Relaxed crystal structures

HgIn2Se4 (P-42m), relaxed in r2SCAN:
{"group": "P-42m", "cell": {"a": 5.838, "c": 6.035}, "sites": [["Hg", "1a", 0, 0, 0], ["In", "2f", 0.5, 0, 0.5], ["Se", "4n", 0.2745, 0.2745, 0.2364]]}

ZnIn2Se4 (Pmm2), relaxed in r2SCAN:
{"group": "Pmm2", "cell": {"a": 4.088, "b": 8.262, "c": 5.796}, "sites": [["Zn", "1a", 0, 0, 0], ["In", "2h", 0.5, 0.2653, 0.5246], ["Se", "1c", 0.5, 0, 0.2566], ["Se", "1d", 0.5, 0.5, 0.2458], ["Se", "2g", 0, 0.2592, 0.8064]]}

HgIn2S4 (Pmm2), relaxed in r2SCAN:
{"group": "Pmm2", "cell": {"a": 3.975, "b": 8.04, "c": 5.744}, "sites": [["Hg", "1a", 0, 0, 0], ["In", "2h", 0.5, 0.2706, 0.5396], ["S", "1c", 0.5, 0, 0.311], ["S", "1d", 0.5, 0.5, 0.2706], ["S", "2g", 0, 0.2757, 0.8064]]}
